Tetragonal LaPtInGa2 from first principles

The starting structure is a guess, made by putting other elements into another crystal's structure, and relaxing or resizing it with learned potentials.

Structure relaxed by r2SCAN in our DFT code. Relaxed separately: PBEsol (our DFT code) and the machine-learned potential PET-MAD-S 1.6.

Computing times, on virtual CPUs of a shared AMD EPYC server
Method | k-points | One run
r2SCAN (our DFT code) | 8×8×3 | 65 s on 1 CPU
r2SCAN (VASP) | 8×8×3 | not given
PBEsol (our DFT code) | 8×8×3 | 37 s on 1 CPU
OFR2 (VASP) | 8×8×3 | not given
r2SCAN+D3(BJ) (our DFT code) | 8×8×3 | 42 s on 1 CPU
HSE06 (our DFT code) | 8×8×3 | 56 s on 8 CPUs
HISS+SOC (our DFT code) | 8×8×3 | 6.9 min on 16 CPUs
PET-MAD-S 1.6 | n/a | under 1 s on 1 CPU
One run is the wall time to compute the 10-atom cell from scratch, at fixed geometry with those k-points, plus any analysis of its bands, orbitals and charges, which differs between methods.

The density of states is a broadened average over interpolated bands, and can be 20% or more from the value at the Fermi level itself.

The crystal is tetragonal (P4/nmm). Its primitive cell in extended XYZ format, in Å:
10
Lattice="4.4379 0 0 0 4.4379 0 0 0 10.9436" pbc="T T T"
Ga 0 0 5.472
Ga 2.219 2.219 5.472
Ga 2.219 0 9.159
Ga 0 2.219 1.785
In 0 0 0
In 2.219 2.219 0
La 2.219 0 2.99
La 0 2.219 7.954
Pt 2.219 0 6.73
Pt 0 2.219 4.214

At 0 K, PBEsol finds no imaginary vibration at the zone centre.

Formation energy (eV/atom): r2SCAN gives −0.876, PBEsol gives −0.789, PET-MAD-S 1.6 gives −0.873
Volume per atom (Å³): r2SCAN gives 21.55, PBEsol gives 21.04, PET-MAD-S 1.6 gives 21.52
Bulk modulus (GPa): PBEsol gives 92, PET-MAD-S 1.6 gives 78
Density of states at E_F (states/eV per atom): r2SCAN gives 0.41, PBEsol gives 0.44
Highest phonon at Γ (cm⁻¹): PBEsol gives 236, PET-MAD-S 1.6 gives 215

It has no band gap in r2SCAN. It has none in HSE06 or HISS+SOC either.